Relaxed point defects in Sr3Ti2O7 (I4/mmm)

Each is one defect in a periodic cell, named by the atoms that it adds and removes. Nearby atoms may have rearranged, and its site needn't be the most stable one. Unless it was free, the lattice is the bulk crystal's, which may come from another functional.

One O vacancy (O62Sr27Ti18, charge +2), loosely relaxed in r2SCAN+rVV10:
107
Lattice="11.6716 0 0 0 11.6716 0 5.8358 5.8358 10.144" pbc="T T T"
O 1.941 1.939 -0.001
O 5.836 1.868 0
Sr 3.82 3.817 0.002
Sr 7.85 3.819 -0.001
O 1.871 5.834 0
Sr -0.001 7.782 0
Sr 3.82 7.851 -0.001
O 1.941 9.729 -0.001
Sr 7.783 11.669 0.001
Sr 11.671 11.67 0.001
O 5.834 3.947 1.796
O 3.946 5.835 1.798
O 7.723 5.835 1.795
O 5.835 7.723 1.795
O 3.889 1.946 1.946
O 7.78 1.947 1.944
O 1.946 3.888 1.945
O 9.721 3.888 1.943
O 1.947 7.779 1.945
O 9.721 7.779 1.944
O 3.888 9.721 1.944
O 7.779 9.72 1.944
Ti 1.938 1.936 1.979
Ti 5.835 1.94 1.965
Ti 9.732 1.935 1.977
O 11.67 1.944 1.957
Ti 1.946 5.833 1.964
Ti 9.732 5.832 1.963
O 11.67 5.831 2.016
Ti 1.937 9.729 1.978
Ti 5.835 9.727 1.963
Ti 9.731 9.728 1.976
O 11.669 9.723 1.958
O 1.944 11.669 1.957
O 5.833 11.671 2.017
O 9.722 11.669 1.958
Ti 5.838 5.834 2.155
Sr 7.818 3.849 3.737
Sr 3.856 3.853 3.734
Sr 11.67 3.866 3.745
Sr 3.853 7.815 3.736
Sr 7.82 7.819 3.737
Sr 11.671 7.797 3.744
Sr 3.87 11.667 3.743
Sr 7.795 11.668 3.744
Sr 11.672 11.67 3.705
O 9.629 5.833 3.91
O 13.708 5.832 3.912
O 5.833 9.628 3.91
O 9.716 9.716 3.934
O 13.626 9.713 3.936
O 9.713 13.623 3.934
O 13.629 13.626 3.936
O 5.832 13.71 3.911
O 5.84 5.834 3.962
O 11.673 3.795 6.231
O 3.881 3.879 6.205
O 7.793 3.882 6.207
O 3.882 7.789 6.205
O 7.791 7.787 6.207
O 11.672 7.874 6.233
O 3.799 11.672 6.229
O 7.876 11.67 6.232
O 11.668 11.67 6.18
Sr 5.835 5.835 6.439
Sr 9.71 5.835 6.398
Sr 13.637 5.837 6.397
Sr 5.836 9.706 6.397
Sr 9.687 9.687 6.402
Sr 13.654 9.687 6.407
Sr 5.839 13.637 6.396
Sr 9.687 13.654 6.402
Sr 13.651 13.652 6.406
Ti 11.669 11.67 7.984
O 11.674 5.834 8.125
O 5.835 11.672 8.125
O 7.783 5.835 8.184
O 15.563 5.835 8.185
O 5.837 7.78 8.184
Ti 7.775 7.776 8.165
O 9.727 7.784 8.197
Ti 11.672 7.778 8.18
O 13.618 7.783 8.199
Ti 15.568 7.776 8.164
O 7.786 9.725 8.198
O 15.561 9.725 8.197
Ti 7.775 11.671 8.178
Ti 15.561 11.671 8.177
O 7.786 13.615 8.199
O 15.561 13.616 8.196
O 5.837 15.562 8.184
Ti 7.776 15.568 8.165
O 9.728 15.557 8.197
Ti 11.672 15.564 8.177
O 13.618 15.559 8.197
Ti 15.568 15.568 8.163
O 11.67 9.782 8.346
O 9.783 11.67 8.347
O 13.559 11.67 8.343
O 11.671 13.557 8.346
Sr 9.724 5.834 10.142
O 15.566 7.776 10.142
Sr 5.837 9.721 10.142
O 15.636 11.669 10.141
Sr 13.688 13.686 10.141
O 11.671 15.636 10.142
O 15.565 15.564 10.142

One Sr vacancy (O63Sr26Ti18, charge -2), loosely relaxed in r2SCAN+rVV10:
107
Lattice="11.6716 0 0 0 11.6716 0 5.8358 5.8358 10.144" pbc="T T T"
Sr 3.871 3.872 0.011
Sr 7.803 3.869 0.009
Sr 11.675 3.873 0.02
O 5.836 5.837 0.029
Sr 3.872 7.803 0.01
Sr 7.803 7.801 0.01
Sr 11.672 7.8 0.021
Sr 3.874 11.673 0.021
Sr 7.8 11.671 0.02
Sr 11.672 11.671 0.077
O 3.901 1.949 1.915
O 7.772 1.948 1.915
O 11.672 1.999 1.936
O 1.95 3.899 1.915
O 5.837 3.885 1.942
O 9.721 3.9 1.913
O 3.886 5.835 1.943
Ti 5.836 5.834 1.949
O 7.786 5.834 1.942
O 1.95 7.77 1.916
O 5.835 7.785 1.943
O 9.72 7.771 1.916
O 3.898 9.72 1.916
O 7.77 9.72 1.916
O 11.671 9.669 1.937
O 2 11.671 1.937
O 9.668 11.671 1.937
Ti 5.834 1.94 1.977
Ti 1.943 5.836 1.978
Ti 9.73 5.834 1.978
O 11.672 5.834 1.964
Ti 5.837 9.728 1.977
O 5.834 11.67 1.964
Ti 1.913 1.915 2.062
Ti 9.757 1.914 2.061
Ti 1.916 9.757 2.062
Ti 9.759 9.756 2.062
Sr 3.901 3.903 3.731
Sr 7.773 3.9 3.733
Sr 11.67 3.883 3.735
Sr 3.907 7.766 3.732
Sr 7.772 7.769 3.733
Sr 11.671 7.786 3.736
Sr 3.886 11.673 3.737
Sr 7.784 11.672 3.737
O 5.84 5.833 3.93
O 9.736 5.835 3.938
O 13.606 5.837 3.938
O 9.592 9.595 3.924
O 13.753 9.588 3.925
O 5.834 9.735 3.937
O 5.837 13.609 3.937
O 9.593 13.75 3.924
O 13.752 13.75 3.925
O 3.907 3.906 6.201
O 7.767 3.905 6.202
O 11.674 3.852 6.191
O 3.906 7.77 6.201
O 7.769 7.766 6.202
O 11.673 7.822 6.191
O 3.85 11.67 6.192
O 7.824 11.672 6.192
O 11.674 11.674 6.292
Sr 5.835 5.839 6.407
Sr 9.712 5.837 6.407
Sr 13.637 5.837 6.407
Sr 5.841 9.712 6.408
Sr 9.763 9.761 6.371
Sr 13.581 9.763 6.372
Sr 5.837 13.632 6.407
Sr 9.76 13.586 6.371
Sr 13.588 13.584 6.373
O 11.675 5.837 8.149
O 5.839 11.673 8.149
Ti 11.674 11.674 8.147
O 7.789 5.836 8.192
O 15.559 5.836 8.194
O 5.837 7.788 8.194
Ti 7.781 7.782 8.188
O 9.731 7.786 8.174
Ti 11.674 7.787 8.165
O 13.618 7.787 8.173
Ti 15.564 7.781 8.186
O 7.79 9.728 8.173
O 11.674 9.72 8.234
O 15.561 9.728 8.173
Ti 7.786 11.674 8.167
O 9.721 11.674 8.231
O 13.627 11.673 8.234
Ti 15.561 11.674 8.166
O 7.787 13.616 8.175
O 11.674 13.626 8.232
O 15.561 13.616 8.174
O 5.838 15.558 8.192
Ti 7.781 15.566 8.188
O 9.73 15.561 8.175
Ti 11.674 15.561 8.166
O 13.617 15.559 8.174
Ti 15.565 15.565 8.188
O 11.674 7.747 10.127
O 7.782 7.779 10.13
O 15.565 7.78 10.13
O 7.748 11.671 10.128
O 15.598 11.671 10.128
O 7.78 15.564 10.131
O 11.672 15.596 10.128
O 15.563 15.563 10.13

One Ti vacancy (O63Sr27Ti17, charge -4), loosely relaxed in r2SCAN+rVV10:
107
Lattice="11.6716 0 0 0 11.6716 0 5.8358 5.8358 10.144" pbc="T T T"
O 5.836 1.921 0.042
O 1.966 1.966 0.004
O 9.704 1.966 0.004
O 1.921 5.836 0.041
O 9.75 5.835 0.041
O 1.966 9.704 0.004
O 5.836 9.749 0.041
O 9.704 9.705 0.004
O 5.834 5.835 0.195
Ti 1.962 1.962 1.946
Ti 9.708 1.962 1.946
O 11.671 1.961 1.908
Ti 1.962 9.707 1.946
Ti 9.707 9.707 1.947
O 11.671 9.708 1.908
O 1.96 11.671 1.908
O 9.707 11.671 1.908
O 3.894 1.939 1.964
Ti 5.834 1.948 1.97
O 7.775 1.939 1.965
O 1.939 3.895 1.964
O 5.834 3.872 2.026
O 9.728 3.894 1.964
Ti 1.948 5.834 1.97
O 3.872 5.835 2.027
Ti 5.833 5.833 2.001
O 7.797 5.835 2.026
Ti 9.719 5.833 1.97
O 11.67 5.833 1.986
O 1.938 7.776 1.965
O 5.833 7.797 2.026
O 9.729 7.776 1.965
O 3.894 9.729 1.964
Ti 5.834 9.72 1.969
O 7.775 9.728 1.964
O 5.834 11.671 1.986
Sr 11.669 11.672 3.584
Sr 11.669 3.884 3.734
Sr 11.671 7.782 3.734
Sr 3.884 11.669 3.733
Sr 7.784 11.667 3.734
Sr 3.881 3.88 3.754
Sr 7.787 3.883 3.757
Sr 3.879 7.79 3.756
Sr 7.787 7.788 3.758
O 9.722 9.72 3.923
O 13.619 9.722 3.922
O 9.719 13.621 3.922
O 13.622 13.622 3.922
O 5.837 5.836 4.03
O 9.747 5.836 3.97
O 13.594 5.834 3.97
O 5.834 9.747 3.968
O 5.836 13.593 3.97
O 11.671 11.669 5.879
O 3.93 3.93 6.212
O 7.744 3.93 6.213
O 11.672 3.908 6.185
O 3.93 7.741 6.213
O 7.744 7.743 6.214
O 11.67 7.767 6.186
O 3.909 11.675 6.185
O 7.763 11.673 6.186
Sr 5.837 5.836 6.441
Sr 9.739 5.837 6.415
Sr 13.602 5.838 6.415
Sr 5.837 9.739 6.412
Sr 5.837 13.607 6.415
Sr 9.912 9.917 6.452
Sr 13.43 9.918 6.452
Sr 9.918 13.427 6.451
Sr 13.426 13.427 6.451
Ti 7.795 7.798 8.142
Ti 11.671 7.806 8.143
Ti 15.546 7.798 8.141
Ti 7.808 11.673 8.141
Ti 15.532 11.674 8.142
Ti 7.797 15.548 8.141
Ti 11.673 15.533 8.14
Ti 15.548 15.549 8.14
O 7.774 5.836 8.234
O 11.673 5.833 8.22
O 15.571 5.836 8.231
O 5.836 7.774 8.233
O 9.712 7.754 8.182
O 13.631 7.755 8.18
O 11.672 9.609 8.236
O 7.753 9.712 8.182
O 15.592 9.713 8.18
O 5.835 11.672 8.219
O 9.61 11.672 8.237
O 13.731 11.672 8.236
O 7.755 13.631 8.18
O 15.591 13.632 8.18
O 11.672 13.732 8.235
O 5.837 15.571 8.233
O 9.713 15.591 8.18
O 13.632 15.591 8.18
Sr 9.842 9.843 10.032
Sr 13.499 9.845 10.031
Sr 9.845 13.499 10.031
Sr 13.497 13.497 10.03
Sr 5.834 5.835 10.103
Sr 9.745 5.834 10.114
Sr 13.597 5.835 10.113
Sr 5.834 9.744 10.115
Sr 5.835 13.598 10.113

One Ti vacancy (O63Sr27Ti17, charge -3, atomic moments summing to 0.9 μB), relaxed in r2SCAN+rVV10:
107
Lattice="11.6716 0 0 0 11.6716 0 5.8358 5.8358 10.144" pbc="T T T"
O 1.958 1.958 0.006
O 5.835 1.956 0.03
O 9.711 1.96 0.006
O 1.954 5.835 0.031
O 9.714 5.836 0.03
O 1.959 9.713 0.006
O 5.836 9.717 0.031
O 9.712 9.713 0.006
O 5.834 5.836 0.178
O 11.669 1.945 1.922
Ti 1.96 1.959 1.949
Ti 1.961 9.706 1.949
O 11.67 9.722 1.922
O 1.944 11.67 1.921
O 9.722 11.67 1.921
O 3.889 1.936 1.972
O 7.779 1.936 1.973
Ti 5.834 1.95 1.977
Ti 9.708 1.959 1.951
O 1.935 3.889 1.973
O 5.832 3.874 2.024
O 9.73 3.889 1.973
Ti 1.951 5.833 1.977
O 3.873 5.833 2.025
Ti 5.833 5.832 1.988
O 7.793 5.834 2.024
Ti 9.716 5.833 1.978
O 11.669 5.834 1.955
O 1.936 7.779 1.972
O 5.832 7.794 2.024
O 9.73 7.779 1.973
O 3.889 9.731 1.972
Ti 5.834 9.715 1.977
O 7.779 9.731 1.973
Ti 9.708 9.707 1.95
O 5.833 11.67 1.957
Sr 11.67 11.669 3.6
Sr 11.669 3.886 3.737
Sr 11.67 7.781 3.736
Sr 3.883 11.669 3.737
Sr 7.785 11.668 3.737
Sr 3.887 3.884 3.76
Sr 7.78 3.885 3.76
Sr 3.885 7.782 3.76
Sr 7.78 7.782 3.76
O 9.749 9.746 3.942
O 13.592 9.747 3.942
O 9.747 13.595 3.943
O 13.593 13.596 3.942
O 5.835 5.837 4.029
O 9.747 5.835 3.962
O 13.593 5.834 3.962
O 5.834 9.75 3.962
O 5.836 13.59 3.962
O 11.671 11.672 5.954
O 3.902 3.905 6.211
O 7.771 3.904 6.211
O 11.672 3.935 6.179
O 11.671 7.739 6.179
O 3.903 7.767 6.211
O 7.77 7.767 6.211
O 3.94 11.673 6.179
O 7.731 11.673 6.179
Sr 5.836 5.837 6.428
Sr 9.752 5.837 6.41
Sr 13.591 5.839 6.411
Sr 5.837 9.748 6.411
Sr 5.837 13.599 6.411
Sr 9.808 9.814 6.456
Sr 13.535 9.814 6.457
Sr 9.81 13.531 6.457
Sr 13.535 13.532 6.457
Ti 7.792 7.793 8.15
Ti 11.672 7.811 8.141
Ti 7.811 11.673 8.141
Ti 15.533 11.675 8.14
Ti 11.674 15.534 8.14
Ti 7.793 15.554 8.149
O 7.771 5.836 8.218
O 11.673 5.837 8.234
O 15.574 5.837 8.219
O 5.836 7.77 8.219
O 9.713 7.758 8.19
O 13.632 7.76 8.19
Ti 15.553 7.794 8.15
O 11.672 9.625 8.168
O 7.757 9.713 8.191
O 15.588 9.714 8.19
O 5.836 11.672 8.233
O 9.625 11.672 8.17
O 13.719 11.673 8.169
O 7.759 13.632 8.191
O 15.589 13.632 8.191
O 11.673 13.72 8.169
O 5.837 15.575 8.22
O 9.714 15.588 8.19
O 13.632 15.588 8.19
Ti 15.554 15.555 8.15
Sr 9.849 9.848 10.026
Sr 13.493 9.85 10.026
Sr 9.851 13.493 10.025
Sr 13.493 13.493 10.026
Sr 5.835 5.835 10.117
Sr 9.748 5.834 10.121
Sr 13.594 5.836 10.121
Sr 5.834 9.748 10.121
Sr 5.836 13.594 10.121

One interstitial O atom (O64Sr27Ti18, charge -2), loosely relaxed in r2SCAN+rVV10:
109
Lattice="11.6716 0 0 0 11.6716 0 5.8358 5.8358 10.144" pbc="T T T"
Sr 7.782 7.779 0.021
Sr 11.671 7.778 0.02
O 9.727 3.86 1.767
O 9.726 11.7 1.768
Ti 1.957 1.941 1.929
Ti 5.829 1.941 1.931
O 7.771 1.944 1.925
Ti 9.729 1.941 1.911
O 11.685 1.943 1.922
O 1.949 3.889 1.927
O 5.831 3.889 1.928
O 3.89 5.821 1.929
O 7.775 5.837 1.934
O 11.677 5.837 1.935
O 1.982 7.78 1.929
O 5.795 7.78 1.929
O 3.889 9.736 1.932
O 7.774 9.719 1.933
O 11.676 9.72 1.931
O 1.95 11.67 1.924
O 5.83 11.671 1.926
O 3.892 1.945 1.964
Ti 1.942 5.835 1.979
Ti 5.837 5.834 1.979
Ti 9.725 5.807 2.008
O 9.725 7.78 2.034
Ti 1.94 9.72 1.978
Ti 5.836 9.719 1.978
Ti 9.724 9.747 2.008
Sr 7.764 3.842 3.712
Sr 11.691 3.839 3.713
Sr 3.891 3.879 3.727
Sr 3.889 7.774 3.745
Sr 3.891 11.681 3.723
Sr 7.764 11.713 3.709
Sr 11.689 11.715 3.711
O 9.728 5.424 3.824
Sr 7.801 7.777 3.815
Sr 11.65 7.781 3.815
O 9.727 10.134 3.823
O 5.812 5.812 3.928
O 13.64 5.811 3.928
O 5.81 9.746 3.928
O 13.641 9.747 3.927
O 5.832 13.616 3.925
O 9.727 13.617 3.891
O 13.624 13.615 3.923
O 9.726 7.778 5.06
O 3.894 3.881 6.19
O 7.764 3.865 6.193
O 11.691 3.866 6.194
O 3.889 7.782 6.225
O 3.892 11.677 6.188
O 7.764 11.698 6.193
O 11.69 11.697 6.194
Sr 9.724 5.852 6.303
O 7.369 7.778 6.285
O 12.084 7.777 6.286
Sr 9.728 9.708 6.302
Sr 5.791 5.822 6.404
Sr 13.667 5.818 6.404
Sr 5.793 9.738 6.406
Sr 13.661 9.739 6.404
Sr 5.821 13.618 6.399
Sr 9.728 13.617 6.38
Sr 13.635 13.619 6.396
Ti 7.758 7.78 8.098
O 9.728 7.779 8.075
Ti 11.698 7.78 8.101
Ti 7.785 11.67 8.148
Ti 11.67 11.67 8.148
Ti 7.785 15.562 8.147
Ti 11.67 15.563 8.147
O 7.787 5.827 8.184
O 11.669 5.828 8.181
O 15.565 5.821 8.188
Ti 15.564 7.779 8.201
O 7.787 9.731 8.181
O 11.669 9.731 8.182
O 15.562 9.737 8.188
O 5.837 11.673 8.187
O 9.728 11.712 8.194
O 13.618 11.673 8.187
Ti 15.563 11.681 8.182
O 7.771 13.615 8.188
O 11.688 13.615 8.189
O 15.564 13.615 8.158
O 9.728 15.522 8.191
O 5.838 15.56 8.189
O 13.618 15.56 8.19
Ti 15.563 15.551 8.182
O 5.808 7.781 8.356
O 13.648 7.779 8.354
Sr 5.841 5.828 10.128
Sr 9.727 5.833 10.092
Sr 13.612 5.828 10.13
O 7.84 7.78 10.14
O 11.615 7.78 10.141
O 15.563 7.779 10.131
Sr 5.842 9.729 10.128
Sr 9.727 9.725 10.091
Sr 13.612 9.729 10.13
O 7.779 11.67 10.134
O 11.674 11.671 10.135
O 15.562 11.721 10.115
Sr 9.726 13.614 10.131
O 15.564 15.51 10.116
O 7.782 15.559 10.133
O 11.672 15.56 10.134

One interstitial O atom (O64Sr27Ti18, charge -1, atomic moments summing to 0.9 μB), relaxed in r2SCAN+rVV10:
109
Lattice="11.6716 0 0 0 11.6716 0 5.8358 5.8358 10.144" pbc="T T T"
Sr 7.79 7.779 0.006
Sr 11.665 7.778 0.011
O 9.722 3.864 1.79
O 9.72 11.693 1.79
O 3.891 1.943 1.944
Ti 5.834 1.942 1.932
O 7.778 1.944 1.903
Ti 9.733 1.941 1.92
O 11.689 1.942 1.931
O 1.944 3.885 1.923
O 5.831 3.888 1.933
O 3.884 5.824 1.928
O 11.674 5.847 1.923
O 5.798 7.779 1.907
O 3.884 9.734 1.93
O 11.674 9.71 1.92
O 1.945 11.672 1.922
O 5.832 11.671 1.933
Ti 1.957 1.941 1.965
Ti 1.932 5.834 1.98
Ti 5.823 5.826 1.962
O 7.774 5.835 1.95
Ti 9.722 5.809 2.005
O 1.953 7.778 1.955
Ti 1.931 9.72 1.979
Ti 5.823 9.728 1.962
O 7.774 9.721 1.951
Ti 9.721 9.746 2.005
O 9.712 7.779 2.068
Sr 3.898 3.883 3.729
Sr 7.782 3.854 3.717
Sr 11.685 3.852 3.719
Sr 3.875 7.779 3.736
Sr 7.684 7.776 3.739
Sr 3.901 11.673 3.729
Sr 7.781 11.703 3.716
Sr 11.683 11.703 3.719
Sr 11.604 7.782 3.81
O 9.784 5.49 3.85
O 5.807 5.834 3.918
O 13.618 5.813 3.922
O 5.809 9.722 3.918
O 13.618 9.747 3.922
O 9.785 10.067 3.85
O 5.845 13.617 3.912
O 9.727 13.616 3.887
O 13.635 13.613 3.918
O 9.507 7.783 5.193
O 3.898 3.885 6.191
O 7.785 3.872 6.197
O 11.682 3.855 6.201
O 3.879 7.78 6.208
O 7.508 7.776 6.225
O 11.991 7.779 6.246
O 3.895 11.673 6.191
O 7.786 11.687 6.196
O 11.683 11.707 6.201
Sr 5.822 5.828 6.396
Sr 9.724 5.759 6.352
Sr 13.654 5.829 6.395
Sr 5.822 9.732 6.397
Sr 13.651 9.73 6.395
Sr 9.73 9.805 6.351
Sr 5.838 13.615 6.385
Sr 9.729 13.616 6.384
Sr 13.632 13.618 6.393
O 9.737 7.78 8.098
Ti 11.686 7.781 8.106
O 15.571 13.616 8.149
O 7.806 5.826 8.185
O 11.668 5.828 8.173
O 15.573 5.825 8.189
O 5.838 7.782 8.237
Ti 7.787 7.782 8.158
Ti 15.563 7.78 8.177
O 7.808 9.733 8.18
O 11.669 9.732 8.174
O 15.571 9.735 8.19
O 5.842 11.667 8.187
Ti 7.782 11.679 8.162
O 9.734 11.711 8.201
Ti 11.681 11.678 8.154
O 13.624 11.67 8.185
Ti 15.569 11.679 8.171
O 7.769 13.616 8.186
O 11.701 13.616 8.21
O 9.735 15.521 8.2
O 5.843 15.564 8.188
Ti 7.782 15.557 8.162
Ti 11.681 15.557 8.153
O 13.624 15.563 8.186
Ti 15.568 15.554 8.171
O 13.646 7.779 8.306
Sr 5.837 5.828 10.128
Sr 9.732 5.83 10.115
Sr 13.617 5.831 10.123
O 7.817 7.78 10.115
O 11.631 7.78 10.132
O 15.611 7.777 10.112
Sr 5.836 9.73 10.129
Sr 9.731 9.728 10.116
Sr 13.618 9.727 10.124
O 7.782 11.678 10.132
O 11.681 11.654 10.135
O 15.561 11.73 10.123
Sr 9.724 13.615 10.134
O 7.785 15.55 10.133
O 15.562 15.5 10.123
O 11.681 15.577 10.135

One interstitial Sr atom (O63Sr28Ti18, charge +2), loosely relaxed in r2SCAN+rVV10:
109
Lattice="11.6716 0 0 0 11.6716 0 5.8358 5.8358 10.144" pbc="T T T"
Sr 11.656 7.778 -0.001
O 9.726 5.969 0.082
O 9.725 9.592 0.082
O 3.89 5.745 1.84
O 2.059 7.779 1.842
O 5.721 7.78 1.845
O 3.89 9.812 1.839
O 3.89 1.941 1.949
O 7.77 1.944 1.876
O 11.683 1.944 1.874
O 1.926 3.87 1.913
O 5.855 3.87 1.911
O 9.725 3.903 1.908
Ti 1.975 5.781 1.912
Ti 5.808 5.78 1.91
Ti 1.975 9.773 1.911
Ti 5.808 9.775 1.911
O 1.925 11.687 1.912
O 5.855 11.688 1.913
O 9.725 11.66 1.908
Ti 1.953 1.941 1.989
Ti 5.83 1.941 1.988
Ti 9.729 1.943 1.953
Ti 9.727 5.847 2.002
O 7.768 5.871 1.986
O 11.684 5.87 1.988
O 7.768 9.689 1.987
Ti 9.727 9.712 2.005
O 11.683 9.689 1.986
O 9.725 7.782 2.379
Sr 7.352 7.779 3.594
Sr 12.106 7.779 3.591
Sr 3.895 3.903 3.735
Sr 7.788 3.875 3.726
Sr 11.666 3.87 3.723
Sr 3.887 7.779 3.7
Sr 3.893 11.651 3.736
Sr 7.787 11.684 3.726
Sr 11.667 11.688 3.725
O 5.747 5.838 3.885
O 13.706 5.833 3.886
O 5.747 9.72 3.885
O 13.704 9.723 3.886
O 5.833 13.615 3.901
O 9.725 13.616 3.894
O 13.623 13.614 3.902
O 9.729 5.613 4.042
O 9.729 9.953 4.041
Sr 9.724 7.784 5.052
O 7.557 7.78 6.073
O 11.891 7.778 6.071
O 7.787 3.797 6.226
O 11.67 3.802 6.224
O 3.892 3.886 6.218
O 3.894 7.779 6.213
O 3.889 11.674 6.218
O 7.785 11.761 6.226
O 11.674 11.758 6.225
Sr 5.823 5.837 6.389
Sr 13.637 5.842 6.389
Sr 5.82 9.723 6.387
Sr 13.636 9.716 6.386
Sr 5.849 13.617 6.38
Sr 9.731 13.614 6.411
Sr 13.607 13.618 6.38
Sr 9.725 5.41 6.523
Sr 9.728 10.151 6.522
O 9.726 7.781 7.742
O 7.816 5.821 8.127
O 11.639 5.821 8.123
Ti 7.795 7.778 8.117
Ti 11.658 7.779 8.115
O 7.816 9.735 8.125
O 11.64 9.736 8.125
Ti 15.564 11.678 8.133
Ti 15.563 15.555 8.133
O 15.564 5.823 8.239
O 5.847 7.781 8.201
O 13.605 7.78 8.201
Ti 15.562 7.781 8.16
O 15.563 9.737 8.239
O 5.819 11.653 8.202
Ti 7.732 11.697 8.198
Ti 11.722 11.698 8.198
O 13.635 11.652 8.201
O 15.564 13.616 8.169
Ti 7.731 15.532 8.199
Ti 11.723 15.532 8.198
O 5.818 15.579 8.203
O 13.635 15.58 8.201
O 9.726 11.78 8.265
O 7.695 13.614 8.271
O 11.762 13.614 8.27
O 9.727 15.45 8.266
O 7.914 7.779 10.036
O 11.539 7.777 10.036
Sr 9.727 5.85 10.11
Sr 13.634 5.853 10.127
Sr 17.49 5.853 10.128
O 15.562 7.78 10.127
Sr 9.728 9.706 10.11
Sr 13.634 9.705 10.127
Sr 17.49 9.705 10.128
O 7.722 11.609 10.128
O 11.73 11.611 10.127
Sr 9.728 13.614 10.121
Sr 13.633 13.614 10.143
O 7.721 15.619 10.129
O 11.733 15.619 10.128

One interstitial Ti atom (O63Sr27Ti19, charge +4), relaxed in r2SCAN+rVV10:
109
Lattice="11.6716 0 0 0 11.6716 0 5.8358 5.8358 10.144" pbc="T T T"
Sr 7.813 0.002 0.004
Sr 11.641 0.003 0.005
Sr 3.892 3.886 0.016
Sr 7.813 3.885 0.004
Sr 11.64 3.885 0.004
Sr 3.892 11.674 0.016
O 9.726 6.001 0.082
O 9.725 9.557 0.081
O 2.08 7.78 1.79
O 5.702 7.779 1.788
O 3.892 1.944 1.901
O 1.916 3.866 1.947
O 5.865 3.866 1.947
O 3.892 5.738 1.859
Ti 1.981 5.779 1.889
Ti 5.802 5.779 1.888
Ti 9.728 5.863 1.928
Ti 9.728 9.693 1.927
Ti 1.981 9.777 1.889
O 3.891 9.82 1.86
Ti 5.802 9.776 1.888
O 1.916 11.693 1.947
O 5.865 11.692 1.948
O 7.79 1.942 1.952
Ti 9.728 1.942 2.011
O 11.665 1.943 1.956
O 9.727 3.941 1.994
O 7.777 5.882 1.968
O 11.679 5.882 1.967
O 7.777 9.675 1.969
O 11.679 9.675 1.964
O 9.727 11.616 1.995
Ti 1.94 1.944 2.076
Ti 5.847 1.942 2.075
O 9.726 7.779 2.459
Sr 7.289 7.778 3.54
Sr 12.163 7.779 3.54
Sr 3.89 3.926 3.743
Sr 3.892 7.778 3.693
Sr 3.891 11.631 3.744
Sr 7.789 3.924 3.752
Sr 11.664 3.929 3.752
Sr 7.788 11.63 3.752
Sr 11.666 11.627 3.753
O 5.762 5.85 3.889
O 13.692 5.853 3.889
O 5.763 9.706 3.89
O 13.692 9.706 3.889
O 5.819 13.615 3.943
O 9.727 13.615 3.92
O 13.638 13.615 3.943
O 9.729 5.908 4.105
O 9.732 9.652 4.104
Ti 9.729 7.78 4.641
O 8.302 7.779 5.79
O 11.156 7.779 5.793
O 7.774 3.84 6.229
O 11.679 3.837 6.229
O 3.893 3.925 6.22
O 3.888 7.78 6.199
O 3.891 11.632 6.221
O 7.774 11.72 6.229
O 11.678 11.724 6.229
Sr 5.801 5.793 6.389
Sr 13.651 5.793 6.388
Sr 5.802 9.765 6.389
Sr 13.648 9.766 6.388
Sr 5.86 13.616 6.398
Sr 9.724 13.618 6.399
Sr 13.597 13.615 6.398
Sr 9.727 5.642 6.568
Sr 9.727 9.916 6.566
O 5.873 7.779 8.026
O 13.579 7.779 8.029
O 7.766 5.862 8.097
O 11.688 5.862 8.098
Ti 15.563 7.779 8.132
O 7.766 9.698 8.098
O 11.687 9.698 8.099
Ti 15.561 11.684 8.119
O 15.564 13.615 8.145
Ti 15.562 15.547 8.119
O 9.726 7.781 8.233
O 5.82 11.668 8.211
Ti 7.756 11.682 8.162
Ti 11.695 11.683 8.162
O 13.633 11.668 8.211
O 5.82 15.563 8.212
Ti 7.757 15.55 8.163
Ti 11.695 15.55 8.162
O 13.633 15.563 8.21
O 15.562 5.823 8.258
Ti 7.792 7.78 8.32
Ti 11.661 7.78 8.318
O 15.562 9.734 8.258
O 9.726 11.711 8.25
O 7.747 13.616 8.256
O 11.706 13.616 8.256
O 9.727 15.521 8.253
O 7.723 7.781 10.115
O 11.729 7.78 10.115
O 15.563 7.779 10.13
O 7.74 11.566 10.119
O 11.714 11.567 10.119
Sr 5.878 13.614 10.093
Sr 9.726 13.615 10.096
Sr 13.575 13.614 10.094
O 7.742 15.665 10.12
O 11.715 15.665 10.119
